Relaxed structures: amorphous SiO2/HfO2 with an oxide layer of 50% Ba and 50% Zr

Each slab has the added oxide between SiO2 below and HfO2 above. Learned potentials melted, quenched and relaxed it. DFT then relaxed only its middle, for up to 12 steps.

A slab (Ba4Hf24O108Si24Zr4), relaxed in r2SCAN:
164
Lattice="10.5 0 0 0 10.5 0 0 0 30" pbc="T T F"
O 6.974 1.133 5.441
O 4.211 0.313 5.622
O 9.504 0.503 5.631
O 8.792 3.213 5.631
O 1.548 0.157 5.665
Si 8.408 1.641 6.03
O 10.424 8.464 6.159
Si 5.689 0.572 6.292
Si 2.854 0.858 6.337
O 9.564 5.928 6.279
Si 0.152 10.073 6.325
O 3.076 2.492 6.412
Si 8.686 4.574 6.576
O 7.142 5.053 6.558
O 6.045 9.573 6.786
Si 9.586 7.378 7.056
O 4.683 4.481 7.175
O 8.088 7.968 7.155
O 5.433 1.809 7.328
Si 4.251 2.934 7.474
Si 5.97 5.375 7.621
O 8.391 1.663 7.664
O 5.741 6.997 7.7
Si 6.633 8.383 7.699
O 2.651 0.529 7.948
O 0.504 2.255 8.003
O 0.215 10.229 7.96
O 9.149 4.119 8.07
Si 9.465 2.589 8.466
Si 1.196 0.878 8.581
O 10.138 7.206 8.589
O 3.826 2.789 9.014
O 6.43 4.784 9.057
O 6.766 9.087 9.141
O 9.3 2.22 10.03
O 1.029 0.57 10.152
O 1.667 3.892 10.195
O 8.256 6.689 10.192
Si 9.831 7.137 10.151
Si 3.178 3.305 10.361
Si 7.232 5.416 10.365
O 5.054 0.352 10.519
Si 5.98 9.461 10.535
O 4.776 8.36 10.675
O 10.216 8.575 10.836
O 8.113 4.234 10.976
O 4.082 4.449 11.026
O 0.168 5.973 10.961
Si 0.785 9.838 11.234
O 2.277 9.191 11.254
O 3.188 2.048 11.402
Si 8.989 2.983 11.409
Si 0.909 4.628 11.443
O 6.234 5.867 11.53
O 3.002 6.734 11.527
Si 3.507 8.248 11.646
Si 4.565 1.222 11.772
O 6.946 9.578 11.764
O 10.373 3.542 12.082
O 5.679 2.307 12.161
Si 3.505 5.385 12.212
O 8.264 2.151 12.583
O 2.042 4.733 12.63
O 0.284 10.441 12.612
Si 6.225 5.627 13.145
O 4.068 0.521 13.16
O 3.9 8.456 13.213
Si 6.821 2.569 13.27
O 4.566 5.504 13.42
Ba 8.525 8.932 13.369
O 6.849 4.165 13.538
Ba 1.645 1.847 13.913
O 6.924 6.802 13.927
Si 3.939 9.742 14.188
O 6.62 1.714 14.596
O 2.597 10.003 15.046
O 5.162 9.623 15.221
O 1.34 4.086 15.456
O 7.868 9.678 15.999
Ba 5.632 7.089 16.147
O 2.897 7.218 16.142
Zr 6.236 0.577 16.265
O 0.215 8.15 16.254
Ba 9.446 3.749 16.444
O 4.325 4.612 16.396
O 7.251 4.857 16.395
Hf 2.507 5.252 16.459
Zr 1.994 8.951 16.76
O 4.694 1.746 16.89
O 0.459 0.186 17.033
Zr 9.411 9.334 17.137
O 7.457 2.002 17.159
Zr 5.936 3.692 17.165
O 1.77 5.114 18.291
O 5.998 0.061 18.448
O 2.686 10.272 18.37
O 1.868 7.902 18.636
O 6.329 7.858 18.624
O 6.041 5.132 18.683
O 9.322 5.29 18.746
O 9.322 7.871 18.723
O 9.197 0.007 18.829
O 2.328 2.365 18.776
O 9.534 2.505 18.786
Hf 4.132 1.252 18.908
Hf 0.662 1.149 18.966
O 5.827 2.614 19.059
Hf 7.593 1.303 19.175
Hf 7.589 6.368 19.213
Hf 0.51 6.453 19.202
Hf 2.543 9.008 20.244
Hf 5.853 9.01 20.21
Hf 2.333 3.807 20.311
O 0.72 10.176 20.311
O 4.212 10.287 20.338
Hf 9.386 3.823 20.376
Hf 5.626 4.075 20.449
O 3.899 4.985 20.383
Hf 9.319 9.131 20.422
O 0.626 4.994 20.609
O 7.515 10.212 20.567
O 7.586 4.976 20.677
O 0.595 2.414 20.775
O 7.783 2.432 20.802
O 4.026 2.452 20.755
O 0.511 7.687 20.818
O 7.686 7.669 20.807
O 4.133 7.825 20.758
O 2.359 8.847 22.447
O 5.867 8.847 22.448
O 9.362 8.847 22.448
O 2.356 3.599 22.452
O 5.867 3.597 22.454
O 9.364 3.599 22.455
O 2.358 1.07 22.646
O 5.864 1.069 22.644
O 9.36 1.071 22.649
O 2.362 6.319 22.647
O 5.86 6.317 22.643
O 9.359 6.318 22.647
Hf 0.609 2.186 22.938
Hf 4.111 2.183 22.931
Hf 7.612 2.188 22.936
Hf 0.609 7.433 22.929
Hf 4.112 7.434 22.932
Hf 7.611 7.435 22.93
Hf 2.359 4.847 24.038
Hf 5.86 4.85 24.038
Hf 9.36 4.848 24.04
Hf 2.359 10.095 24.033
Hf 5.862 10.098 24.034
Hf 9.36 10.095 24.035
O 0.612 3.551 24.414
O 4.107 3.552 24.402
O 7.615 3.553 24.413
O 0.613 8.798 24.404
O 4.112 8.802 24.402
O 7.613 8.801 24.405
O 0.609 0.741 24.464
O 4.111 0.743 24.456
O 7.61 0.745 24.463
O 0.609 5.995 24.461
O 4.112 5.995 24.464
O 7.606 5.996 24.461

A slab (Ba4Hf24O108Si24Zr4), relaxed in r2SCAN:
164
Lattice="10.5 0 0 0 10.5 0 0 0 29" pbc="T T F"
O 3.003 5.303 5.088
O 2.218 7.992 5.121
O 0.328 6.162 5.321
O 0.389 10.054 5.358
O 3.948 2.685 5.641
Si 1.937 6.441 5.626
O 3.007 0.001 5.651
O 8.006 0.011 5.779
O 9.13 8.247 5.847
Si 4.059 4.326 5.934
O 5.602 4.932 5.868
Si 1.809 9.397 5.883
O 8.254 5.712 6.085
Si 9.46 9.825 6.142
Si 9.542 6.713 6.199
Si 3.913 1.186 6.36
O 5.473 0.71 6.516
Si 6.841 5.403 6.865
Si 6.946 0.243 7.022
O 2.064 6.485 7.251
O 3.537 4.511 7.414
O 1.465 8.93 7.446
O 9.767 10.467 7.632
O 6.519 6.773 7.689
O 10.076 6.903 7.725
O 3.166 1.264 7.806
O 7.048 4.171 7.92
O 6.835 9.361 7.892
O 7.665 1.368 7.973
Si 1.074 7.456 8.086
Si 9.141 1.09 8.648
Si 6.793 7.977 8.747
O 1.747 4.009 8.788
O 10.055 2.446 8.884
Si 3.344 4.368 8.961
O 4.723 3.535 9.33
Si 2.737 0.995 9.395
Si 6.347 3.795 9.445
O 1.696 10.274 9.499
Si 0.727 3.201 9.695
O 1.196 7.587 9.655
O 8.146 8.253 9.671
O 5.614 7.821 9.781
O 9.302 0.264 10.052
O 3.303 5.493 10.1
O 6.878 2.423 10.166
O 3.53 8.695 10.201
O 1.795 2.09 10.264
Si 1.982 8.877 10.259
O 3.982 0.811 10.405
O 6.673 4.965 10.547
Si 8.407 9.524 10.642
O 0.072 4.138 10.842
O 7.138 10.403 11.129
Si 4.747 8.001 11.181
Si 6.92 1.498 11.508
Si 3.36 5.567 11.735
O 1.229 9.044 11.68
Si 4.295 0.365 11.963
O 3.549 7.125 12.002
O 9.152 8.942 11.969
Si 6.185 5.471 12.056
O 6.017 7.087 12.053
O 4.967 9.377 12.082
Si 0.385 5.031 12.187
O 10.494 6.637 12.177
O 4.685 4.788 12.262
O 5.515 1.411 12.351
O 2.01 4.942 12.381
O 8.1 2.041 12.454
Si 0.066 8.241 12.47
Ba 0.518 1.058 12.731
O 3.105 0.378 13.031
O 7.106 5.014 13.318
O 10.069 4.379 13.389
O 0.296 8.694 13.953
Zr 8.353 3.274 14.088
Ba 6.597 8.905 14.175
O 2.672 7.297 14.714
O 9.616 1.928 14.803
Zr 2.498 9.381 14.925
O 6.63 2.983 15.038
O 1.714 0.84 15.214
O 5.709 6.817 15.247
Ba 0.143 6.447 15.396
Hf 6.397 4.999 15.538
Ba 4.293 1.972 15.795
O 4.473 4.569 15.803
O 4.266 9.609 15.807
O 8.444 4.67 15.903
O 1.059 3.997 16.04
Zr 3.827 6.464 16.032
O 8.24 9.346 15.976
Zr 0.517 2.087 16.206
O 1.441 8.777 16.503
O 2.275 2.413 17.579
O 2.589 5.77 17.642
O 10.12 0.61 17.698
O 6.628 5.468 17.663
O 4.374 7.502 17.707
O 6.349 0.486 17.777
Hf 8.194 9.822 17.767
O 10.024 3.156 17.905
O 10.169 5.729 17.895
Hf 8.449 4.592 17.981
Hf 1.352 4.242 18.122
Hf 1.06 9.616 18.211
O 3.014 10.403 18.19
Hf 4.874 9.46 18.258
O 6.822 8.475 18.427
O 9.679 8.593 18.523
O 4.675 2.661 18.956
O 7.894 3.024 19.159
Hf 6.25 6.75 19.319
Hf 2.963 1.642 19.367
Hf 6.346 1.718 19.426
Hf 3.159 6.823 19.378
O 1.503 8.072 19.406
Hf 9.97 1.792 19.459
Hf 10.236 6.942 19.48
O 8.261 5.92 19.723
O 8.287 0.478 19.809
O 1.277 2.924 19.767
O 4.811 0.309 19.928
O 1.076 0.399 19.889
O 1.307 5.59 19.891
O 4.699 5.555 19.881
O 4.68 8.187 19.889
O 2.981 1.53 21.541
O 6.478 1.531 21.538
O 9.979 1.532 21.538
O 2.982 6.778 21.525
O 6.485 6.781 21.524
O 9.988 6.778 21.522
O 2.985 4.248 21.724
O 6.483 4.252 21.717
O 9.983 4.251 21.722
O 2.983 9.503 21.729
O 6.482 9.505 21.733
O 9.985 9.505 21.726
Hf 1.233 0.119 22.02
Hf 4.732 0.12 22.025
Hf 8.234 0.12 22.022
Hf 1.235 5.366 22.005
Hf 4.734 5.367 22.003
Hf 8.234 5.369 22.003
Hf 2.984 2.784 23.123
Hf 6.483 2.787 23.118
Hf 9.982 2.784 23.12
Hf 2.983 8.027 23.113
Hf 6.484 8.029 23.114
Hf 9.985 8.027 23.11
O 1.229 1.485 23.495
O 4.734 1.488 23.498
O 8.231 1.49 23.494
O 1.234 3.928 23.538
O 4.735 3.933 23.539
O 8.23 3.934 23.537
O 1.233 6.73 23.481
O 4.737 6.735 23.476
O 8.236 6.736 23.476
O 1.233 9.172 23.542
O 4.73 9.176 23.548
O 8.236 9.176 23.543

A slab (Ba4Hf24O108Si24Zr4), relaxed in r2SCAN:
164
Lattice="10.5 0 0 0 10.5 0 0 0 29" pbc="T T F"
O 2.867 2.865 5.138
O 5.545 3.432 5.104
O 0.218 3.483 5.1
O 0.972 0.906 5.236
O 7.656 1.917 5.173
O 0.403 8.743 5.293
O 8.999 10.304 5.293
O 10.279 6.094 5.41
O 8.203 4.44 5.509
Si 1.363 2.436 5.627
Si 7.058 3.302 5.721
O 2.228 7.192 5.823
Si 0.024 10.211 5.814
Si 9.795 4.607 5.86
Si 7.805 0.562 6.038
Si 4.264 2.882 5.984
Si 0.621 7.326 6.033
O 6.435 10.212 6.034
O 4.045 9.175 6.283
O 4.459 1.349 6.513
Si 3.308 7.849 6.832
Si 5.028 10.358 6.816
O 4.31 6.599 7.121
O 1.403 2.57 7.248
O 4.238 3.925 7.241
O 6.815 3.069 7.292
O 10.083 4.404 7.472
O 0.079 10.281 7.452
O 8.265 0.832 7.583
O 0.199 7.421 7.618
O 2.075 5.135 7.653
Si 3.682 5.298 7.875
Si 1.043 3.939 8.048
O 2.537 8.238 8.22
O 5.268 10.115 8.395
Si 9.358 0.05 8.504
Si 7.032 3.587 8.796
O 6.865 5.193 8.771
Si 1.174 7.696 8.925
O 8.552 9.199 8.939
O 8.492 3.222 9.335
O 4.316 5.626 9.336
O 0.695 3.394 9.541
O 9.936 1.065 9.619
O 5.887 2.989 9.763
Si 5.87 5.916 9.834
O 6.543 7.4 9.878
O 0.528 8.813 9.934
O 1.538 6.483 9.951
Si 5.21 10.053 10.023
Si 9.783 2.655 10.069
Ba 2.286 0.979 10.234
Si 7.658 8.558 10.152
O 4.102 8.941 10.425
O 6.721 9.801 10.631
O 4.787 0.855 10.837
O 3.621 3.519 11.116
Si 5.249 3.536 11.18
O 8.745 8.086 11.234
O 5.841 5.106 11.252
Si 10.297 8.579 11.432
O 9.768 2.772 11.624
Si 1.795 6.456 11.608
O 1.674 4.933 12.112
O 3.147 7.244 12.068
Si 3.717 8.804 12.062
O 10.327 10.003 12.133
O 0.535 7.345 12.177
O 2.532 9.868 12.361
O 1.924 2.145 12.49
O 5.703 2.749 12.487
Si 2.659 3.61 12.509
O 7.935 1.208 12.636
Zr 6.04 0.738 12.715
O 5.061 9.199 12.868
Si 8.949 2.441 13.053
Zr 0.984 0.394 13.494
O 8.399 3.807 13.615
O 3.358 3.952 13.864
O 10.135 1.782 13.985
O 5.939 0.735 14.641
Ba 5.742 4.478 14.641
O 0.846 9.592 14.919
Ba 0.152 4.591 15.103
Ba 6.301 8.535 15.614
O 4.658 6.575 15.701
O 1.776 6.594 15.789
O 9.437 6.825 16.149
O 8.201 2.849 16.224
Hf 0.582 8.052 16.158
Zr 6.696 1.531 16.378
O 7.942 10.417 16.526
O 5.074 2.799 16.552
Zr 3.406 6.508 17.151
O 2.332 4.517 17.478
O 2.178 8.556 17.482
O 5.319 0.466 17.719
O 10.213 4.744 17.815
O 10.187 1.24 17.95
O 2.682 1.27 17.923
O 7.606 8.148 17.903
O 4.744 8.227 17.889
Hf 9.034 3.04 18.033
Hf 3.696 3.166 17.989
O 4.731 5.027 18.016
O 10.156 8.449 17.992
Hf 8.813 6.448 18.221
Hf 3.545 9.931 18.239
O 7.691 4.62 18.317
Hf 8.767 10.031 18.295
O 7.575 1.732 18.537
O 2.097 6.556 19.218
Hf 1.108 4.776 19.329
Hf 1.067 1.308 19.442
Hf 6.147 8.171 19.435
Hf 6.043 1.032 19.539
Hf 6.041 4.982 19.493
Hf 1.025 8.259 19.499
O 2.201 3.084 19.629
O 5.083 2.955 19.716
O 7.362 6.56 19.732
O 7.311 9.934 19.7
O 2.134 9.971 19.698
O 10.1 6.53 19.843
O 10.114 3.03 19.894
O 4.89 6.584 20.035
O 4.734 9.948 19.963
O 10.113 10.061 19.965
O 0.766 1.266 21.588
O 6.015 1.265 21.587
O 0.768 4.767 21.59
O 6.018 4.768 21.589
O 0.767 8.266 21.588
O 6.017 8.266 21.589
O 3.488 1.264 21.783
O 8.739 1.264 21.782
O 3.488 4.763 21.784
O 8.739 4.763 21.784
O 3.489 8.262 21.784
O 8.738 8.263 21.784
Hf 4.602 3.013 22.072
Hf 9.854 3.013 22.072
Hf 4.603 6.513 22.073
Hf 9.853 6.514 22.072
Hf 4.602 10.013 22.071
Hf 9.852 10.013 22.071
Hf 2.016 1.262 23.172
Hf 7.266 1.262 23.172
Hf 2.017 4.761 23.174
Hf 7.267 4.761 23.174
Hf 2.017 8.26 23.174
Hf 7.267 8.261 23.172
O 0.72 3.015 23.546
O 5.971 3.016 23.544
O 0.72 6.517 23.548
O 5.97 6.516 23.547
O 0.721 10.015 23.545
O 5.97 10.017 23.545
O 3.162 3.012 23.598
O 8.412 3.011 23.596
O 3.161 6.509 23.596
O 8.411 6.511 23.596
O 3.162 10.011 23.594
O 8.412 10.011 23.595

A slab (Ba4Hf24O108Si24Zr4), relaxed in r2SCAN:
164
Lattice="10.5 0 0 0 10.5 0 0 0 29" pbc="T T F"
O 1.528 5.65 5.058
O 10.086 7.745 5.157
O 7.409 8.107 5.245
O 4.692 8.739 5.198
O 2.846 0.21 5.306
O 0.362 1.265 5.333
O 2.357 2.89 5.259
O 3.949 4.829 5.682
Si 0.961 7.053 5.739
O 2.122 8.178 5.677
O 8.904 10.155 5.726
Si 1.901 1.433 5.821
Si 2.369 4.428 5.812
Si 8.849 8.543 5.878
Si 3.306 9.261 5.905
O 8.444 2.309 5.958
O 6.804 4.389 5.971
Si 5.981 8.136 6.009
Si 9.491 1.085 6.178
Si 5.364 5.053 6.452
O 5.612 6.641 6.492
Si 8.04 3.655 6.782
O 9.398 4.539 7.033
O 1.598 4.3 7.268
O 0.579 6.617 7.256
O 6.166 9.104 7.316
O 1.927 1.31 7.454
O 8.875 8.168 7.452
O 3.611 9.394 7.504
O 9.86 1.13 7.765
Si 0.256 5.11 7.771
O 5.057 4.369 7.883
O 7.438 3.297 8.259
Si 4.966 9.235 8.395
Si 0.757 1.27 8.57
O 4.952 0.306 8.898
Si 6.097 3.766 9.041
Si 8.881 7.989 9.072
O 7.944 6.663 9.235
O 0.37 4.973 9.37
O 0.363 2.486 9.521
O 1.085 10.495 9.491
O 4.925 8.26 9.642
O 10.354 7.685 9.68
O 5.869 2.44 9.974
O 6.199 4.993 10.116
O 8.246 9.144 10.081
Si 5.158 0.982 10.33
Si 0.785 3.773 10.417
Si 7.258 6.173 10.619
O 2.394 3.47 10.736
Ba 3.511 6.117 10.822
O 5.889 10.25 11.128
Si 0.902 10.345 11.1
Si 5.424 8.651 11.235
O 4.016 1.481 11.321
O 6.543 7.438 11.333
Si 0.337 7.558 11.266
O 9.827 0.032 11.514
O 1.358 8.846 11.474
O 8.323 5.458 11.563
O 1.09 6.235 11.65
Si 8.709 9.335 11.699
O 1.6 1.064 11.831
Ba 8.405 2.318 11.767
O 0.078 3.734 11.819
Si 2.7 2.248 11.884
O 9.485 7.979 12.099
O 4.247 8.333 12.195
O 7.719 9.864 12.846
O 3.195 5.443 13.031
Si 8.469 5.422 13.237
O 2.767 2.831 13.344
Zr 1.427 4.731 13.47
O 8.188 3.866 13.559
O 9.94 5.831 13.781
O 7.269 6.275 13.845
O 7.658 1.57 14.329
O 0.236 2.981 14.491
Si 7.556 10.437 14.467
Ba 3.488 7.531 14.614
O 1.578 5.816 15.093
O 6.126 10.12 15.145
Ba 4.797 2.152 15.282
Hf 8.96 2.951 15.339
O 8.856 9.961 15.25
O 1.979 10.483 15.464
Hf 1.285 1.808 15.926
Zr 6.95 6.087 15.859
Hf 10.296 6.284 15.914
O 8.833 4.775 16.016
O 5.696 7.591 16.007
O 5.787 4.373 16.171
O 8.57 7.38 16.198
O 2.429 3.359 16.331
O 0.522 8.181 16.402
O 9.971 1.971 16.78
Hf 9.145 9.138 17.074
Hf 5.582 9.297 17.145
Hf 1.84 9.483 17.285
O 4.708 0.629 17.442
O 3.658 8.598 17.407
O 2.088 1.086 17.742
O 0.55 5.652 17.691
O 3.82 5.73 17.849
O 7.426 10.113 17.797
O 7.119 5.766 17.897
O 0.066 10.147 18.028
Hf 2.18 4.368 18.106
Zr 5.606 4.391 18.224
O 6.8 2.772 18.465
O 3.899 3.219 18.758
O 9.078 7.972 18.838
O 5.731 8.12 18.897
O 1.823 8.083 19.025
Hf 3.759 1.289 19.135
O 1.002 3.13 19.057
Zr 3.738 7.17 19.196
Hf 7.23 1.08 19.271
Hf 0.449 1.288 19.279
Hf 0.259 6.77 19.405
Hf 7.398 6.922 19.446
O 2.077 5.656 19.844
O 5.476 0.407 19.903
O 9.071 0.698 19.877
O 5.57 5.654 19.889
O 9.053 5.708 19.94
O 2.121 0.339 19.954
O 0.304 1.602 21.513
O 3.805 1.601 21.515
O 7.307 1.603 21.514
O 0.307 6.85 21.512
O 3.806 6.851 21.51
O 7.305 6.853 21.512
O 0.31 4.325 21.709
O 3.808 4.324 21.709
O 7.308 4.326 21.708
O 0.312 9.576 21.71
O 3.808 9.574 21.71
O 7.308 9.576 21.709
Hf 2.061 0.19 22
Hf 5.558 0.19 21.999
Hf 9.06 0.189 21.997
Hf 2.059 5.439 21.997
Hf 5.558 5.44 21.996
Hf 9.059 5.439 21.995
Hf 0.308 2.853 23.098
Hf 3.808 2.854 23.099
Hf 7.309 2.854 23.098
Hf 0.309 8.103 23.097
Hf 3.808 8.102 23.097
Hf 7.307 8.104 23.096
O 2.056 1.561 23.469
O 5.558 1.561 23.469
O 9.058 1.557 23.47
O 2.059 4.002 23.526
O 5.559 4.002 23.524
O 9.058 3.999 23.52
O 2.06 6.811 23.466
O 5.556 6.81 23.467
O 9.057 6.808 23.467
O 9.059 9.248 23.52
O 2.059 9.251 23.529
O 5.558 9.251 23.525

A slab (Ba4Hf24O108Si24Zr4), relaxed in r2SCAN:
164
Lattice="10.5 0 0 0 10.5 0 0 0 30" pbc="T T F"
O 2.196 9.582 5.468
O 3.457 1.497 5.607
O 4.907 9.695 5.626
O 2.229 6.995 5.753
O 3.56 4.339 5.85
O 10.252 8.343 5.983
Si 3.481 10.419 6.038
Si 1.383 8.343 6.187
O 7.583 8.795 6.238
Si 3.714 2.834 6.537
Si 2.72 5.62 6.517
O 10.402 2.577 6.748
Si 6.082 9.27 6.703
O 9.355 0.16 6.823
O 1.267 4.969 6.837
Si 9.071 9.065 6.894
O 5.261 2.635 7.057
O 6.335 0.138 7.518
Si 0.986 3.529 7.512
Si 9.438 1.567 7.604
O 2.467 2.821 7.634
O 5.471 8.047 7.567
O 3.37 10.364 7.679
O 7.912 2.169 7.757
O 3.667 6.087 7.763
O 1.453 8.596 7.793
Si 6.341 1.71 7.873
O 9.073 8.654 8.483
Si 4.519 7.212 8.576
Si 2.511 9.425 8.696
O 0.241 3.894 8.885
O 10.253 1.353 8.998
O 9.43 6.233 9.223
O 3.45 8.221 9.287
O 5.777 1.69 9.376
O 5.186 6.416 9.784
Si 9.169 7.695 9.81
Si 9.92 4.849 9.893
O 1.808 10.294 9.88
Si 0.661 0.967 10.293
O 8.506 4.166 10.287
O 7.62 7.759 10.338
O 3.247 4.604 10.562
Si 6.151 0.897 10.705
O 5.916 4.149 10.722
O 5.915 9.759 10.731
Si 4.704 5.22 10.796
O 7.745 1.065 10.93
O 1.41 2.187 11.002
O 10.219 7.853 11.047
O 0.305 5.08 11.228
O 10.209 0.294 11.43
Si 7.371 4.369 11.398
Si 6.924 8.664 11.454
O 5.121 1.449 11.791
Si 8.719 0.344 12.025
Zr 2.069 3.85 11.991
O 7.318 5.761 12.255
O 4.658 5.853 12.292
Ba 3.467 9.244 12.321
O 8.121 9.374 12.252
O 7.677 3.25 12.473
O 5.982 7.961 12.566
Zr 0.298 6.781 12.773
Si 6.006 6.374 13.088
O 3.589 3.065 13.189
Si 4.653 1.838 13.314
O 1.527 5.199 13.345
O 8.521 1.044 13.457
O 1.73 7.888 13.624
Si 7.664 2.372 13.793
O 4.057 0.511 13.957
O 6.081 2.151 14.121
O 9.636 7.516 14.218
O 5.919 6.07 14.608
O 0.736 2.306 14.714
O 8.543 3.139 14.888
O 10.314 9.735 15.449
Si 10.086 3.142 15.53
Si 9.106 8.57 15.455
O 7.599 8.945 15.558
Ba 2.647 4.459 15.703
Zr 1.316 8.164 15.668
O 10.439 4.633 15.883
O 2.386 9.723 16.029
Ba 5.551 0.081 16.179
Zr 1.19 0.888 16.246
Ba 7.37 4.938 16.378
O 9.828 7.68 16.7
O 2.691 2.083 16.776
O 9.961 2.117 16.812
O 2.403 6.937 16.82
O 6.326 2.497 16.886
O 1.002 0.764 18.357
O 4.689 8.837 18.535
O 4.62 1.024 18.566
O 8.078 1.091 18.649
O 4.457 3.585 18.649
O 4.755 6.307 18.551
O 7.925 6.338 18.552
O 1.081 8.471 18.649
O 1.113 3.426 18.702
O 8.173 3.628 18.652
Hf 3.027 7.556 18.67
O 7.966 8.845 18.696
Hf 2.903 2.209 18.816
Hf 6.344 2.297 18.785
Hf 9.627 7.645 18.76
Hf 9.788 2.208 18.886
Hf 6.322 7.518 19.114
O 2.632 5.987 19.868
O 10.043 5.985 19.855
Hf 4.576 4.897 20.122
Hf 8.099 4.921 20.143
Hf 1.089 10.018 20.077
Hf 4.581 10.196 20.138
Hf 1.094 4.701 20.216
Hf 8.064 10.251 20.173
O 2.759 0.758 20.277
O 6.307 0.785 20.405
O 9.918 0.768 20.353
O 6.33 3.598 20.532
O 6.343 6.082 20.517
O 2.893 8.725 20.517
O 9.803 8.738 20.55
O 2.864 3.527 20.647
O 9.805 3.523 20.633
O 6.276 8.786 20.657
O 1.081 4.668 22.278
O 4.58 4.667 22.279
O 8.082 4.669 22.278
O 1.08 9.917 22.26
O 4.577 9.916 22.26
O 8.079 9.916 22.262
O 1.082 2.146 22.469
O 4.585 2.143 22.468
O 8.084 2.145 22.47
O 1.081 7.39 22.461
O 4.582 7.391 22.463
O 8.081 7.39 22.462
Hf 2.831 8.508 22.745
Hf 6.332 8.507 22.744
Hf 9.832 8.506 22.745
Hf 2.833 3.259 22.765
Hf 6.333 3.259 22.765
Hf 9.832 3.261 22.764
Hf 1.082 0.67 23.848
Hf 4.583 0.669 23.848
Hf 8.083 0.67 23.849
Hf 1.081 5.926 23.858
Hf 4.581 5.928 23.858
Hf 8.081 5.927 23.859
O 2.829 4.635 24.233
O 6.331 4.635 24.233
O 9.83 4.635 24.234
O 2.833 9.882 24.213
O 6.33 9.882 24.212
O 9.834 9.88 24.213
O 2.833 1.821 24.284
O 6.335 1.82 24.287
O 9.833 1.819 24.286
O 2.83 7.077 24.278
O 6.331 7.077 24.28
O 9.831 7.076 24.28

A slab (Ba4Hf24O108Si24Zr4), relaxed in r2SCAN:
164
Lattice="10.5 0 0 0 10.5 0 0 0 30" pbc="T T F"
O 2.8 1.732 5.497
O 3.78 4.45 5.59
O 2.109 9.531 5.729
O 5.702 6.305 5.845
O 2.849 6.98 5.922
Si 4.111 5.93 6.241
Si 3.501 2.99 6.279
O 8.087 7.658 6.315
Si 2.239 0.499 6.428
O 0.204 7.961 6.628
Si 1.842 8.138 6.571
O 8.111 5.045 6.718
Si 7.133 6.383 6.717
O 4.866 2.257 6.769
O 9.102 10.183 6.833
O 0.777 1.049 6.854
O 8.94 2.442 7.142
Si 9.228 8.556 7.085
Si 9.775 1.052 7.442
O 2.535 3.349 7.544
O 3.264 0.193 7.709
Si 8.142 3.76 7.743
O 4.159 5.885 7.865
O 6.579 3.515 8.021
O 2.259 8.384 8.14
Si 5.511 2.351 8.244
O 6.653 6.576 8.259
O 4.837 8.443 8.273
Si 3.508 9.333 8.603
Si 5.133 6.892 8.708
O 8.918 8.432 8.675
O 6.283 1.079 8.889
O 9.939 0.973 9.062
Si 2.794 3.078 9.113
O 4.367 2.756 9.312
O 8.663 4.085 9.254
O 1.652 2.07 9.688
O 3.6 9.818 10.104
O 2.564 4.33 10.212
Si 8.531 8.652 10.201
Si 0.212 1.663 10.325
O 5.328 6.427 10.266
Si 6.755 0.775 10.414
O 7.84 10.081 10.431
Si 8.293 3.476 10.704
O 7.694 7.406 10.774
O 10.022 8.608 10.817
O 7.362 2.197 10.901
O 9.83 2.897 11.027
O 7.603 4.814 11.338
Si 6.623 6.269 11.336
O 5.586 0.364 11.373
O 0.396 0.552 11.467
Ba 10.316 5.97 11.465
Si 4.178 10.081 11.622
O 1.892 8.755 11.796
Si 0.488 9.464 11.831
Si 2.782 4.479 11.858
O 3.3 0.731 12.346
O 3.178 5.939 12.338
O 3.761 3.324 12.474
O 4.465 8.792 12.508
O 1.337 4.149 12.628
O 6.107 6.359 12.809
O 10.161 9.281 13.22
O 8.869 6.947 13.278
Si 3.477 1.938 13.38
Hf 2.931 7.786 13.398
O 0.934 7.03 13.679
Si 10.039 7.773 13.962
O 1.976 2.109 14.059
Si 1.192 3.543 14.171
O 4.649 1.942 14.438
O 10.137 3.34 14.522
O 2.313 9.368 14.527
Ba 5.225 4.893 14.62
Ba 6.82 8.069 14.661
O 7.187 0.028 14.842
Ba 9.889 0.584 14.907
O 7.057 3.183 15.021
O 4.033 7.537 15.12
O 2.089 4.403 15.25
O 9.579 8.244 15.429
Hf 6.253 1.457 15.688
Zr 8.685 3.837 16.111
O 7.74 5.654 16.247
Zr 3.173 9.142 16.239
O 1.306 6.588 16.434
O 4.48 0.157 16.47
O 8.358 1.705 16.719
Si 1.511 5.002 16.697
O 1.037 9.808 16.774
O 0.151 4.241 17.028
Zr 0.132 7.987 17.145
O 6.01 1.976 17.824
O 2.679 4.848 17.904
O 3.156 7.763 17.909
O 8.381 4.053 18.121
O 5.925 7.3 18.108
O 5.729 4.774 18.194
O 9.155 7.129 18.151
O 9.43 9.777 18.236
Hf 7.522 5.954 18.306
O 6.216 10.021 18.416
O 2.743 10.183 18.42
Hf 0.801 0.486 18.504
Hf 4.519 0.678 18.517
O 1.894 2.154 18.511
Zr 7.889 0.851 18.553
Hf 4.255 6.193 18.588
O 9.8 1.744 19.081
O 0.791 7.864 19.268
O 4.242 2.304 19.742
Hf 5.941 3.42 19.684
Hf 2.493 3.575 19.681
Hf 9.325 3.515 19.813
Hf 9.315 8.478 19.845
Hf 6.04 8.58 19.83
Hf 2.604 8.671 19.761
O 7.519 2.202 19.999
O 7.639 7.365 20.046
O 0.668 4.388 20.194
O 4.144 4.803 20.203
O 4.252 7.428 20.17
O 7.641 4.785 20.271
O 7.832 9.923 20.296
O 4.365 9.991 20.253
O 0.858 10.123 20.289
O 2.471 3.547 21.91
O 5.971 3.546 21.912
O 9.47 3.548 21.913
O 2.471 8.795 21.91
O 5.97 8.796 21.911
O 9.47 8.797 21.91
O 2.471 0.823 22.106
O 5.971 0.824 22.108
O 9.471 0.824 22.107
O 2.471 6.074 22.108
O 5.972 6.073 22.108
O 9.472 6.075 22.104
Hf 0.72 4.961 22.395
Hf 4.221 4.961 22.395
Hf 7.722 4.96 22.395
Hf 0.72 10.211 22.392
Hf 4.221 10.21 22.395
Hf 7.72 10.212 22.395
Hf 2.471 2.297 23.494
Hf 5.971 2.298 23.496
Hf 9.471 2.297 23.496
Hf 2.471 7.547 23.495
Hf 5.973 7.546 23.495
Hf 9.472 7.546 23.493
O 0.72 1.15 23.918
O 4.221 1.151 23.919
O 7.721 1.152 23.92
O 0.724 3.591 23.867
O 4.217 3.591 23.868
O 7.718 3.593 23.87
O 0.72 6.401 23.92
O 4.222 6.401 23.92
O 7.724 6.4 23.92
O 0.719 8.841 23.866
O 4.221 8.841 23.868
O 7.72 8.841 23.868
